Relaxed structures: Pnma NiSi(111) on Fm-3m TiN(100)

3 cells of NiSi(111) on 12 of TiN(100), with [1-10] along [011]; the film is strained by −0.9% and −4.8% in the plane and +2.2% along its normal. The learned potential PET-MAD placed the film on the substrate, for up to three pairs of terminations. DFT then relaxed up to 6 Å on each side of the interface, with the rest of the substrate held and the rest of the film rigid, and the same atoms of each slab alone.

The strained slab of Pnma NiSi(111) alone (60 Ni and 60 Si atoms), relaxed in r2SCAN+rVV10:
120
Lattice="5.9858 0 0 0 17.9574 0 0 0 25.6" pbc="T T F"
Ni 4.675 4.108 6.915
Ni 0.685 10.092 6.915
Ni 2.676 16.079 6.916
Ni 3.39 2.018 7.219
Ni 5.386 8.002 7.219
Ni 1.395 13.985 7.22
Si 1.204 2.135 7.606
Si 3.201 8.12 7.605
Si 5.195 14.108 7.605
Si 2.887 4.847 7.918
Si 4.883 10.833 7.918
Si 0.89 16.822 7.921
Ni 5.499 0.64 8.028
Si 5.291 5.943 7.999
Ni 1.511 6.625 8.027
Si 1.302 11.926 8
Ni 3.507 12.61 8.027
Si 3.294 17.915 7.997
Ni 0.728 4.239 8.398
Ni 2.724 10.223 8.397
Ni 4.716 16.211 8.397
Si 4.967 2.768 8.625
Si 0.978 8.752 8.625
Si 2.972 14.737 8.624
Ni 2.67 2.983 9.331
Ni 4.667 8.968 9.33
Ni 0.675 14.955 9.329
Ni 1.63 0.613 9.466
Ni 3.626 6.597 9.466
Ni 5.622 12.583 9.464
Si 5.38 0.797 10.254
Si 1.39 6.782 10.253
Si 3.386 12.768 10.253
Ni 5.596 5.393 10.486
Ni 1.607 11.378 10.486
Ni 3.601 17.364 10.486
Si 0.966 3.621 10.628
Si 2.962 9.607 10.628
Si 4.957 15.593 10.628
Si 3.355 4.709 10.685
Si 5.351 10.695 10.685
Si 1.36 16.681 10.685
Ni 4.718 2.949 10.888
Ni 0.728 8.934 10.887
Ni 2.723 14.92 10.887
Si 2.96 1.508 11.101
Si 4.955 7.494 11.101
Si 0.965 13.48 11.1
Ni 0.742 1.696 11.821
Ni 2.737 7.681 11.821
Ni 4.732 13.667 11.82
Ni 1.664 5.324 12.086
Ni 3.66 11.309 12.086
Ni 5.655 17.295 12.086
Si 5.427 5.531 12.804
Si 1.437 11.517 12.804
Si 3.432 17.503 12.804
Ni 3.673 4.105 13.038
Ni 5.669 10.091 13.038
Ni 1.678 16.076 13.038
Si 5.048 2.387 13.188
Si 1.057 8.373 13.188
Si 3.053 14.359 13.188
Si 1.435 3.388 13.259
Si 3.43 9.374 13.259
Si 5.426 15.36 13.259
Ni 2.808 1.668 13.408
Ni 4.804 7.654 13.408
Ni 0.813 13.64 13.408
Si 1.054 0.242 13.641
Si 3.049 6.228 13.641
Si 5.044 12.214 13.641
Ni 4.826 0.438 14.355
Ni 0.835 6.424 14.355
Ni 2.831 12.41 14.355
Ni 5.725 4.061 14.618
Ni 1.734 10.046 14.618
Ni 3.73 16.032 14.618
Si 3.492 4.206 15.331
Si 5.487 10.192 15.331
Si 1.496 16.177 15.331
Ni 1.752 2.784 15.521
Ni 3.747 8.77 15.521
Ni 5.742 14.756 15.521
Si 3.115 1.022 15.716
Si 5.11 7.008 15.716
Si 1.119 12.994 15.716
Ni 0.863 0.372 15.936
Si 5.484 2.166 15.87
Ni 2.858 6.358 15.936
Si 1.493 8.152 15.87
Ni 4.854 12.343 15.936
Si 3.488 14.138 15.87
Si 1.118 4.912 16.192
Si 3.113 10.897 16.192
Si 5.108 16.883 16.192
Ni 4.848 5.072 16.881
Ni 0.857 11.058 16.881
Ni 2.853 17.044 16.881
Ni 3.714 2.741 17.21
Ni 5.709 8.727 17.21
Ni 1.718 14.713 17.21
Si 1.543 2.777 17.891
Si 3.538 8.763 17.891
Si 5.533 14.749 17.891
Ni 5.678 1.46 18.089
Ni 1.688 7.445 18.089
Ni 3.683 13.431 18.089
Si 3.197 5.818 18.332
Si 5.192 11.804 18.332
Si 1.201 17.79 18.332
Si 3.467 0.773 18.408
Ni 1.021 5.025 18.418
Si 5.462 6.759 18.408
Ni 3.016 11.011 18.418
Si 1.472 12.745 18.408
Ni 5.011 16.997 18.418
Si 5.293 3.603 18.679
Si 1.303 9.589 18.679
Si 3.298 15.575 18.679

The interface (72 N, 60 Ni, 60 Si and 72 Ti atoms), relaxed in r2SCAN+rVV10:
264
Lattice="5.9858 0 0 0 17.9574 0 0 0 38.4" pbc="T T F"
N 0.001 0 6.996
N 2.994 0 6.996
N 0.001 2.993 6.996
N 2.994 2.993 6.996
N 0.001 5.985 6.996
N 2.994 5.985 6.996
N 0.001 8.978 6.996
N 2.994 8.978 6.996
N 0.001 11.971 6.996
N 2.994 11.971 6.996
N 0.001 14.964 6.996
N 2.994 14.964 6.996
Ti 1.496 1.494 7.179
Ti 4.489 1.494 7.179
Ti 1.496 4.487 7.179
Ti 4.489 4.487 7.179
Ti 1.496 7.48 7.179
Ti 4.489 7.48 7.179
Ti 1.496 10.473 7.179
Ti 4.489 10.473 7.179
Ti 1.496 13.466 7.179
Ti 4.489 13.466 7.179
Ti 1.496 16.459 7.179
Ti 4.489 16.459 7.179
N 1.496 1.495 9.16
N 4.489 1.495 9.16
Ti 2.991 2.991 9.18
Ti 5.984 2.991 9.18
N 1.496 4.488 9.16
N 4.489 4.488 9.16
Ti 2.991 5.984 9.18
Ti 5.984 5.984 9.18
N 1.496 7.481 9.16
N 4.489 7.481 9.16
Ti 2.991 8.977 9.18
Ti 5.984 8.977 9.18
N 1.496 10.473 9.16
N 4.489 10.473 9.16
Ti 2.991 11.97 9.18
Ti 5.984 11.97 9.18
N 1.496 13.466 9.16
N 4.489 13.466 9.16
Ti 2.991 14.962 9.18
Ti 5.984 14.962 9.18
N 1.496 16.459 9.16
N 4.489 16.459 9.16
Ti 2.991 17.955 9.18
Ti 5.984 17.955 9.18
N -0.001 -0.001 11.289
N 2.992 -0.001 11.289
Ti 1.494 1.496 11.26
Ti 4.487 1.496 11.26
N -0.001 2.992 11.289
N 2.992 2.992 11.289
Ti 1.494 4.489 11.26
Ti 4.487 4.489 11.26
N -0.001 5.984 11.289
N 2.992 5.984 11.289
Ti 1.494 7.482 11.26
Ti 4.487 7.482 11.26
N -0.001 8.977 11.289
N 2.992 8.977 11.289
Ti 1.494 10.475 11.26
Ti 4.487 10.475 11.26
N -0.001 11.97 11.289
N 2.992 11.97 11.289
Ti 1.494 13.468 11.26
Ti 4.487 13.468 11.26
N -0.001 14.963 11.289
N 2.992 14.963 11.289
Ti 1.494 16.461 11.26
Ti 4.487 16.461 11.26
Ti 2.978 0.003 13.406
Ti 5.97 0.005 13.421
N 1.487 1.498 13.398
N 4.479 1.497 13.398
Ti 2.991 2.992 13.411
Ti 5.981 2.996 13.404
N 1.495 4.487 13.369
N 4.491 4.488 13.367
Ti 0.003 5.977 13.373
Ti 2.991 5.979 13.402
N 1.502 7.478 13.386
N 4.495 7.476 13.364
Ti 0.01 8.974 13.407
Ti 3.002 8.979 13.41
N 1.499 10.473 13.366
N 4.489 10.472 13.364
Ti 2.989 11.966 13.375
Ti 5.984 11.959 13.399
N 1.491 13.461 13.367
N 4.484 13.462 13.388
Ti 2.982 14.963 13.402
Ti 5.98 14.96 13.404
N 1.486 16.46 13.358
N 4.477 16.459 13.367
N 5.951 -0.001 15.515
Ti 1.475 1.492 15.54
Ti 4.432 1.491 15.545
N 5.968 2.992 15.543
Ti 1.493 4.506 15.485
Ti 4.5 4.506 15.48
N 0.021 5.986 15.538
N 3.01 5.987 15.518
Ti 1.504 7.447 15.509
Ti 4.54 7.461 15.491
N 0.02 8.97 15.531
N 3.013 8.969 15.52
Ti 1.509 10.474 15.48
Ti 4.505 10.488 15.476
N 0.001 11.963 15.536
N 2.991 11.962 15.546
Ti 1.485 13.442 15.491
Ti 4.47 13.436 15.508
N 2.97 14.951 15.527
N 5.963 14.955 15.528
Ti 1.484 16.47 15.456
Ti 4.445 16.46 15.473
N 2.963 0.003 15.558
N 2.978 2.996 15.556
N 4.499 4.506 17.518
N 4.542 7.492 17.529
Ti 3.057 9.014 17.526
N 1.505 10.447 17.546
N 1.458 13.473 17.532
N 4.487 13.463 17.527
Ti 5.921 17.86 17.537
N 1.43 1.512 17.584
Ti 2.936 3.039 17.64
Ti 5.969 3.106 17.6
N 1.515 4.495 17.56
Ti 3.075 5.959 17.587
N 1.581 7.493 17.589
Ti 0.026 8.967 17.588
N 4.502 10.461 17.57
Ti 0 14.964 17.556
Ti 2.942 14.972 17.577
N 1.446 16.444 17.551
N 4.443 16.438 17.588
N 4.389 1.503 17.714
Ti 0.006 11.924 17.653
Ti 2.901 17.889 17.723
Ti 2.952 11.949 17.761
Ti 0.03 5.997 17.893
Ni 0.806 1.393 19.382
Ni 4.483 13.475 19.388
Ni 2.102 7.411 19.452
Si 4.467 1.569 19.668
Si 2.315 13.543 20.088
Si 0.023 7.64 20.193
Ni 2.751 0.157 20.33
Si 5.946 4.561 20.319
Ni 4.36 6.146 20.339
Si 2.25 5.296 20.358
Si 1.954 10.533 20.369
Si 4.224 11.454 20.395
Ni 0.501 12.181 20.369
Si 4.153 16.429 20.377
Si 0.452 17.386 20.401
Ni 3.786 3.677 20.5
Ni 1.901 15.7 20.628
Si 3.782 8.416 20.706
Ni 5.662 9.78 20.671
Si 0.037 14.443 20.737
Si 2.115 2.326 20.873
Ni 5.834 2.557 21.434
Ni 1.689 8.595 21.595
Ni 3.847 14.52 21.596
Ni 4.764 0.222 21.843
Ni 0.713 6.213 21.882
Ni 2.651 12.204 21.961
Si 2.534 0.41 22.571
Si 4.465 6.421 22.564
Si 0.436 12.401 22.608
Si 4.125 3.167 22.828
Ni 2.755 4.954 22.773
Ni 4.674 10.975 22.808
Ni 0.765 16.951 22.788
Si 2.121 15.172 22.91
Si 0.485 4.257 22.966
Si 0.034 9.221 22.958
Si 2.417 10.261 23.041
Si 4.487 16.282 23.036
Ni 3.799 8.543 23.141
Ni 5.864 14.539 23.143
Ni 1.877 2.547 23.178
Si 0.12 1.136 23.381
Si 2.088 7.09 23.415
Si 4.09 13.113 23.442
Ni 3.881 1.303 24.14
Ni 5.834 7.286 24.134
Ni 1.845 13.28 24.15
Ni 4.785 4.9 24.358
Ni 0.761 10.922 24.418
Ni 2.78 16.892 24.397
Si 2.554 5.135 25.11
Si 4.549 11.121 25.11
Si 0.559 17.107 25.11
Ni 0.8 3.709 25.344
Ni 2.795 9.694 25.344
Ni 4.791 15.68 25.344
Si 2.174 1.991 25.494
Si 4.17 7.977 25.494
Si 0.179 13.963 25.494
Si 4.548 2.992 25.565
Si 0.557 8.978 25.565
Si 2.552 14.963 25.565
Ni 5.921 1.272 25.714
Ni 1.93 7.258 25.714
Ni 3.925 13.244 25.714
Si 0.175 5.832 25.947
Si 2.171 11.818 25.947
Si 4.166 17.804 25.947
Ni 1.957 0.034 26.645
Ni 3.952 6.02 26.645
Ni 5.947 12.006 26.645
Ni 2.861 3.669 26.92
Ni 4.856 9.655 26.92
Ni 0.866 15.641 26.92
Si 0.632 3.831 27.637
Si 2.627 9.817 27.637
Si 4.622 15.803 27.637
Ni 4.863 2.404 27.85
Ni 0.872 8.39 27.85
Ni 2.868 14.376 27.85
Si 0.248 0.64 28.013
Si 2.244 6.626 28.013
Si 4.239 12.612 28.013
Si 2.63 1.748 28.12
Si 4.626 7.734 28.12
Si 0.635 13.719 28.12
Ni 0.004 5.959 28.259
Ni 1.999 11.945 28.259
Ni 3.994 17.931 28.259
Si 4.23 4.54 28.485
Si 0.24 10.526 28.485
Si 2.235 16.512 28.485
Ni 2.009 4.71 29.194
Ni 4.005 10.696 29.194
Ni 0.014 16.682 29.194
Ni 0.914 2.344 29.422
Ni 2.909 8.33 29.422
Ni 4.905 14.316 29.422
Si 4.688 2.483 30.213
Si 0.698 8.469 30.213
Si 2.693 14.454 30.213
Ni 2.879 1.144 30.36
Ni 4.874 7.129 30.36
Ni 0.884 13.115 30.36
Si 0.683 0.445 30.706
Ni 4.179 4.717 30.71
Si 2.678 6.431 30.706
Ni 0.188 10.703 30.71
Si 4.674 12.416 30.706
Ni 2.183 16.689 30.71
Si 0.428 5.598 30.767
Si 2.423 11.584 30.767
Si 4.419 17.57 30.767
Si 2.443 3.276 31.041
Si 4.439 9.262 31.041
Si 0.448 15.248 31.041
Ni 0.28 3.515 31.45
Ni 2.276 9.501 31.45
Ni 4.271 15.487 31.45

The strained slab of Pnma NiSi(111) alone (60 Ni and 60 Si atoms), relaxed in r2SCAN+rVV10:
120
Lattice="5.9858 0 0 0 17.9574 0 0 0 25.6" pbc="T T F"
Ni 0.37 1.321 6.871
Ni 2.363 7.305 6.872
Ni 4.36 13.295 6.87
Si 4.191 1.587 7.216
Si 0.199 7.575 7.216
Si 2.195 13.558 7.216
Ni 2.481 0.123 7.643
Si 5.983 4.425 7.617
Si 2.278 5.235 7.562
Ni 4.475 6.109 7.643
Si 1.991 10.412 7.617
Si 4.271 11.225 7.562
Ni 0.483 12.096 7.644
Si 3.989 16.396 7.617
Si 0.283 17.209 7.562
Ni 3.798 3.7 7.952
Ni 5.79 9.687 7.952
Ni 1.802 15.672 7.952
Si 1.98 2.36 8.062
Si 3.973 8.346 8.062
Si 5.97 14.333 8.062
Ni 5.768 2.523 8.885
Ni 1.777 8.51 8.884
Ni 3.773 14.495 8.885
Ni 4.691 0.164 9.099
Ni 0.701 6.15 9.098
Ni 2.694 12.136 9.101
Si 2.468 0.368 9.845
Si 4.464 6.354 9.845
Si 0.472 12.34 9.846
Ni 2.71 4.933 10.063
Ni 4.704 10.919 10.063
Ni 0.715 16.905 10.063
Si 4.062 3.156 10.196
Si 0.071 9.142 10.196
Si 2.067 15.127 10.196
Si 0.463 4.239 10.288
Si 2.457 10.225 10.288
Si 4.453 16.211 10.288
Ni 1.837 2.492 10.444
Ni 3.832 8.478 10.444
Ni 5.827 14.464 10.444
Si 0.076 1.06 10.683
Si 2.071 7.046 10.682
Si 4.066 13.032 10.683
Ni 3.832 1.241 11.413
Ni 5.827 7.227 11.413
Ni 1.836 13.213 11.414
Ni 4.755 4.868 11.667
Ni 0.764 10.854 11.667
Ni 2.76 16.84 11.667
Si 2.533 5.08 12.385
Si 4.528 11.065 12.385
Si 0.537 17.051 12.385
Ni 0.779 3.653 12.619
Ni 2.774 9.639 12.619
Ni 4.769 15.624 12.619
Si 2.153 1.935 12.768
Si 4.526 2.936 12.84
Si 4.148 7.921 12.768
Si 0.536 8.922 12.84
Si 0.158 13.907 12.768
Si 2.531 14.908 12.84
Ni 5.899 1.216 12.989
Ni 1.909 7.202 12.989
Ni 3.904 13.188 12.989
Si 0.154 5.776 13.222
Si 2.149 11.762 13.222
Si 4.145 17.748 13.222
Ni 3.931 5.964 13.919
Ni 5.926 11.95 13.919
Ni 1.935 17.936 13.919
Ni 2.84 3.614 14.195
Ni 4.835 9.6 14.195
Ni 0.844 15.585 14.195
Si 0.611 3.775 14.912
Si 2.606 9.761 14.912
Si 4.601 15.747 14.912
Ni 4.842 2.348 15.125
Ni 0.851 8.334 15.125
Ni 2.846 14.32 15.125
Si 0.227 0.585 15.288
Si 2.222 6.57 15.288
Si 4.218 12.556 15.288
Si 2.609 1.692 15.394
Si 4.604 7.678 15.394
Si 0.614 13.663 15.394
Ni 5.968 5.903 15.534
Ni 1.978 11.889 15.534
Ni 3.973 17.875 15.534
Si 4.209 4.485 15.76
Si 0.218 10.47 15.76
Si 2.214 16.456 15.76
Ni 1.988 4.654 16.468
Ni 3.983 10.64 16.468
Ni 5.979 16.626 16.468
Ni 0.893 2.289 16.697
Ni 2.888 8.274 16.697
Ni 4.883 14.26 16.697
Si 4.667 2.427 17.488
Si 0.676 8.413 17.488
Si 2.672 14.399 17.488
Ni 2.858 1.088 17.635
Ni 4.853 7.074 17.635
Ni 0.863 13.059 17.635
Si 0.662 0.389 17.981
Ni 4.157 4.661 17.985
Si 0.407 5.543 18.042
Si 2.657 6.375 17.981
Ni 0.167 10.647 17.985
Si 2.402 11.528 18.042
Si 4.652 12.361 17.981
Ni 2.162 16.633 17.985
Si 4.397 17.514 18.042
Si 2.422 3.22 18.316
Si 4.417 9.206 18.316
Si 0.427 15.192 18.316
Ni 0.259 3.459 18.725
Ni 2.254 9.445 18.725
Ni 4.25 15.431 18.725

The interface (72 N, 60 Ni, 60 Si and 72 Ti atoms), relaxed in r2SCAN+rVV10:
264
Lattice="5.9858 0 0 0 17.9574 0 0 0 38.4" pbc="T T F"
N 0.001 0 6.85
N 2.994 0 6.85
N 0.001 2.993 6.85
N 2.994 2.993 6.85
N 0.001 5.985 6.85
N 2.994 5.985 6.85
N 0.001 8.978 6.85
N 2.994 8.978 6.85
N 0.001 11.971 6.85
N 2.994 11.971 6.85
N 0.001 14.964 6.85
N 2.994 14.964 6.85
Ti 1.496 1.494 7.032
Ti 4.489 1.494 7.032
Ti 1.496 4.487 7.032
Ti 4.489 4.487 7.032
Ti 1.496 7.48 7.032
Ti 4.489 7.48 7.032
Ti 1.496 10.473 7.032
Ti 4.489 10.473 7.032
Ti 1.496 13.466 7.032
Ti 4.489 13.466 7.032
Ti 1.496 16.459 7.032
Ti 4.489 16.459 7.032
N 1.496 1.495 9.013
N 4.489 1.495 9.013
Ti 2.991 2.991 9.033
Ti 5.984 2.991 9.033
N 1.496 4.488 9.013
N 4.489 4.488 9.013
Ti 2.991 5.984 9.033
Ti 5.984 5.984 9.033
N 1.496 7.481 9.013
N 4.489 7.481 9.013
Ti 2.991 8.977 9.033
Ti 5.984 8.977 9.033
N 1.496 10.473 9.013
N 4.489 10.473 9.013
Ti 2.991 11.97 9.033
Ti 5.984 11.97 9.033
N 1.496 13.466 9.013
N 4.489 13.466 9.013
Ti 2.991 14.962 9.033
Ti 5.984 14.962 9.033
N 1.496 16.459 9.013
N 4.489 16.459 9.013
Ti 2.991 17.955 9.033
Ti 5.984 17.955 9.033
N -0.001 -0.001 11.143
N 2.992 -0.001 11.143
Ti 1.494 1.496 11.113
Ti 4.487 1.496 11.113
N -0.001 2.992 11.143
N 2.992 2.992 11.143
Ti 1.494 4.489 11.113
Ti 4.487 4.489 11.113
N -0.001 5.984 11.143
N 2.992 5.984 11.143
Ti 1.494 7.482 11.113
Ti 4.487 7.482 11.113
N -0.001 8.977 11.143
N 2.992 8.977 11.143
Ti 1.494 10.475 11.113
Ti 4.487 10.475 11.113
N -0.001 11.97 11.143
N 2.992 11.97 11.143
Ti 1.494 13.468 11.113
Ti 4.487 13.468 11.113
N -0.001 14.963 11.143
N 2.992 14.963 11.143
Ti 1.494 16.461 11.113
Ti 4.487 16.461 11.113
N 1.496 1.496 13.222
N 4.486 1.498 13.218
N 1.497 4.493 13.231
N 4.486 4.493 13.226
Ti 2.991 5.987 13.235
N 1.497 7.48 13.226
N 4.487 7.478 13.229
N 1.497 10.472 13.229
N 4.491 10.47 13.233
N 1.497 13.464 13.234
N 4.494 13.463 13.226
Ti 2.999 14.959 13.248
N 1.498 16.458 13.224
N 4.491 16.46 13.222
Ti 5.984 0.003 13.257
Ti 2.99 2.996 13.263
Ti 5.982 2.999 13.258
Ti 5.985 5.986 13.25
Ti 0.001 8.975 13.255
Ti 2.993 8.975 13.261
Ti 0.001 11.965 13.272
Ti 2.999 11.965 13.263
Ti 0.005 14.961 13.263
Ti 2.99 17.954 13.265
Ti 1.495 1.494 15.34
Ti 4.489 1.49 15.342
N 5.982 2.995 15.345
Ti 1.501 16.464 15.344
N 2.989 2.993 15.385
Ti 1.498 4.505 15.367
Ti 4.48 4.505 15.364
N 0.002 5.982 15.396
N 2.996 5.979 15.398
Ti 1.505 7.459 15.364
Ti 4.499 7.468 15.375
N 0.007 8.969 15.398
N 2.999 8.972 15.395
Ti 1.502 10.465 15.367
Ti 4.494 10.47 15.364
N 0.004 11.969 15.407
N 3.001 11.965 15.376
Ti 1.511 13.461 15.354
Ti 4.489 13.465 15.352
N 0.006 14.961 15.406
N 2.999 14.964 15.355
Ti 4.487 16.458 15.357
N 0 17.954 15.367
N 2.993 17.955 15.396
N 1.516 7.455 17.348
N 4.474 1.492 17.409
Ti 0.001 2.986 17.404
Ti 2.985 2.986 17.436
N 1.492 4.452 17.447
N 4.465 4.489 17.406
N 4.514 7.476 17.407
N 1.502 10.515 17.407
N 4.49 13.469 17.404
N 1.494 16.462 17.433
N 4.517 16.473 17.412
Ti 0.007 17.946 17.442
N 1.48 1.502 17.457
Ti 0.004 6.003 17.546
Ti 2.999 8.931 17.485
Ti 0.025 8.977 17.509
N 4.505 10.446 17.477
Ti 2.98 11.984 17.465
Ti 5.984 11.966 17.488
N 1.51 13.478 17.487
Ti 0.007 14.961 17.453
Ti 3.005 14.963 17.457
Ti 3.009 17.955 17.491
Ti 2.967 5.969 17.666
Ni 1.705 13.724 19.681
Si 1.623 9.137 19.832
Si 5.536 3.319 19.896
Si 3.51 15.197 19.924
Ni 3.781 1.781 20.042
Si 1.297 6.007 20.066
Si 3.574 7.242 20.101
Ni 5.802 7.771 20.108
Si 3.305 11.985 20.116
Si 5.278 17.946 20.09
Si 1.639 1.042 20.183
Si 5.622 12.957 20.261
Ni 4.993 5.454 20.433
Si 3.172 3.998 20.489
Ni 1.058 11.296 20.461
Si 1.172 15.923 20.508
Ni 3.031 17.333 20.46
Si 5.217 9.947 20.575
Ni 1.045 4.148 21.382
Ni 3.056 10.097 21.355
Ni 5.032 16.078 21.371
Ni 5.95 1.74 21.539
Ni 1.941 7.71 21.622
Ni 3.98 13.7 21.593
Si 1.719 13.892 22.111
Si 3.695 1.946 22.279
Si 5.681 7.938 22.323
Ni 1.945 0.512 22.578
Ni 3.925 6.511 22.566
Ni 5.973 12.482 22.587
Si 5.286 4.749 22.677
Si 1.321 10.704 22.69
Si 3.303 16.711 22.71
Si 1.688 5.821 22.816
Si 3.697 11.82 22.792
Si 5.696 17.795 22.782
Ni 3.071 4.067 22.92
Ni 1.062 16.001 22.912
Ni 5.062 10.059 22.963
Si 1.306 2.647 23.163
Si 3.305 8.634 23.177
Si 5.311 14.597 23.186
Ni 5.058 2.81 23.881
Ni 1.072 8.79 23.898
Ni 3.048 14.761 23.852
Ni 1.992 12.425 24.147
Ni 3.995 0.465 24.155
Ni 5.968 6.448 24.169
Si 1.776 0.662 24.851
Si 3.76 6.644 24.85
Si 5.767 12.628 24.856
Ni 2.004 5.222 25.111
Ni 3.999 11.207 25.111
Ni 0.009 17.193 25.111
Si 3.378 3.504 25.261
Si 5.752 4.505 25.332
Si 5.374 9.49 25.261
Si 1.761 10.491 25.332
Si 1.383 15.476 25.261
Si 3.756 16.476 25.332
Ni 1.139 2.785 25.482
Ni 3.134 8.771 25.482
Ni 5.13 14.757 25.482
Si 5.37 1.359 25.714
Si 1.379 7.345 25.714
Si 3.375 13.331 25.714
Ni 3.159 1.546 26.413
Ni 5.154 7.532 26.413
Ni 1.163 13.517 26.413
Ni 4.061 5.181 26.697
Ni 0.07 11.167 26.697
Ni 2.065 17.153 26.697
Si 1.839 5.351 27.405
Si 3.835 11.336 27.405
Si 5.83 17.322 27.405
Ni 0.084 3.92 27.613
Ni 2.079 9.906 27.613
Ni 4.074 15.892 27.613
Si 1.449 2.14 27.794
Si 3.445 8.126 27.794
Si 5.44 14.112 27.794
Si 3.838 3.25 27.882
Si 5.833 9.236 27.882
Si 1.842 15.221 27.882
Ni 5.202 1.48 28.02
Ni 1.212 7.466 28.02
Ni 3.207 13.452 28.02
Si 3.422 0.096 28.259
Si 5.417 6.081 28.259
Si 1.426 12.067 28.259
Ni 1.193 0.242 29.009
Ni 3.188 6.228 29.009
Ni 5.184 12.214 29.009
Ni 2.119 3.855 29.163
Ni 4.115 9.841 29.163
Ni 0.124 15.826 29.163
Si 5.812 4.05 29.881
Si 1.821 10.036 29.881
Si 3.816 16.021 29.881
Ni 4.055 2.6 30.113
Ni 0.065 8.585 30.113
Ni 2.06 14.571 30.113
Ni 3.281 0.197 30.505
Si 5.488 0.887 30.451
Si 1.889 1.982 30.539
Ni 5.276 6.183 30.505
Si 1.498 6.873 30.451
Si 3.884 7.967 30.539
Ni 1.286 12.169 30.505
Si 3.493 12.858 30.451
Si 5.879 13.953 30.539
Si 3.555 4.716 30.863
Si 5.55 10.702 30.863
Si 1.559 16.688 30.863
Ni 1.378 4.838 31.299
Ni 3.373 10.823 31.299
Ni 5.368 16.809 31.299
Ni 0.117 2.696 31.592
Ni 2.113 8.682 31.592
Ni 4.108 14.668 31.592

The strained slab of Pnma NiSi(111) alone (60 Ni and 60 Si atoms), relaxed in r2SCAN+rVV10:
120
Lattice="5.9858 0 0 0 17.9574 0 0 0 25.6" pbc="T T F"
Si 5.486 3.179 6.864
Si 1.494 9.167 6.865
Si 3.488 15.152 6.864
Si 5.337 0.018 7.184
Ni 3.8 1.721 7.194
Si 1.348 6.002 7.184
Ni 5.797 7.705 7.194
Si 3.341 11.989 7.184
Ni 1.804 13.692 7.195
Si 1.636 0.986 7.262
Si 3.635 6.969 7.262
Si 5.627 12.957 7.262
Ni 5.104 5.31 7.506
Ni 1.11 11.297 7.507
Ni 3.106 17.284 7.506
Si 3.251 3.962 7.66
Si 5.243 9.945 7.66
Si 1.253 15.933 7.66
Ni 1.082 4.044 8.375
Ni 3.076 10.031 8.375
Ni 5.071 16.017 8.375
Ni 5.957 1.717 8.69
Ni 1.968 7.702 8.688
Ni 3.961 13.689 8.69
Si 3.7 1.905 9.399
Si 5.696 7.891 9.398
Si 1.704 13.877 9.399
Ni 1.961 0.457 9.649
Ni 3.957 6.442 9.649
Ni 5.952 12.429 9.649
Si 5.314 4.655 9.718
Si 1.322 10.641 9.719
Si 3.318 16.627 9.718
Si 1.697 5.772 9.855
Si 3.691 11.758 9.855
Si 5.687 17.744 9.855
Ni 3.066 4.024 10.049
Ni 5.06 10.01 10.049
Ni 1.07 15.996 10.049
Si 1.317 2.599 10.256
Si 3.312 8.585 10.255
Si 5.307 14.571 10.255
Ni 5.068 2.762 10.984
Ni 1.078 8.747 10.984
Ni 3.073 14.733 10.984
Ni 3.994 0.391 11.23
Ni 0.004 6.377 11.23
Ni 1.999 12.363 11.23
Si 1.777 0.602 11.93
Si 3.773 6.588 11.93
Si 5.768 12.574 11.93
Ni 2.006 5.168 12.199
Ni 4.002 11.153 12.199
Ni 0.011 17.139 12.199
Si 3.381 3.45 12.349
Si 5.376 9.436 12.349
Si 1.385 15.422 12.349
Si 5.754 4.451 12.421
Si 1.763 10.437 12.421
Si 3.759 16.422 12.421
Ni 1.141 2.731 12.57
Ni 3.136 8.717 12.57
Ni 5.132 14.703 12.57
Si 5.372 1.305 12.802
Si 1.382 7.291 12.802
Si 3.377 13.277 12.802
Ni 3.161 1.492 13.501
Ni 5.156 7.478 13.501
Ni 1.166 13.463 13.501
Ni 4.063 5.128 13.785
Ni 0.072 11.113 13.785
Ni 2.067 17.099 13.785
Si 1.842 5.297 14.493
Si 3.837 11.283 14.493
Si 5.832 17.268 14.493
Ni 0.086 3.866 14.701
Ni 2.082 9.852 14.701
Ni 4.077 15.838 14.701
Si 1.452 2.086 14.882
Si 3.447 8.072 14.882
Si 5.442 14.058 14.882
Si 3.84 3.196 14.97
Si 5.835 9.181 14.97
Si 1.845 15.167 14.97
Ni 5.205 1.426 15.108
Ni 1.214 7.412 15.108
Ni 3.209 13.398 15.108
Si 3.424 0.042 15.347
Si 5.419 6.027 15.347
Si 1.429 12.013 15.347
Ni 1.196 0.188 16.098
Ni 3.191 6.174 16.098
Ni 5.186 12.16 16.098
Ni 2.122 3.801 16.251
Ni 4.117 9.787 16.251
Ni 0.126 15.772 16.251
Si 5.814 3.996 16.97
Si 1.823 9.982 16.97
Si 3.819 15.967 16.97
Ni 4.058 2.546 17.201
Ni 0.067 8.531 17.201
Ni 2.062 14.517 17.201
Si 5.491 0.833 17.54
Si 1.5 6.819 17.54
Si 3.495 12.805 17.54
Ni 3.283 0.143 17.594
Si 1.891 1.927 17.627
Ni 5.279 6.129 17.594
Si 3.886 7.913 17.627
Ni 1.288 12.115 17.594
Si 5.881 13.899 17.627
Si 3.557 4.662 17.951
Si 5.552 10.648 17.951
Si 1.562 16.634 17.951
Ni 1.38 4.784 18.387
Ni 3.375 10.769 18.387
Ni 5.371 16.755 18.387
Ni 0.12 2.642 18.68
Ni 2.115 8.628 18.68
Ni 4.11 14.614 18.68
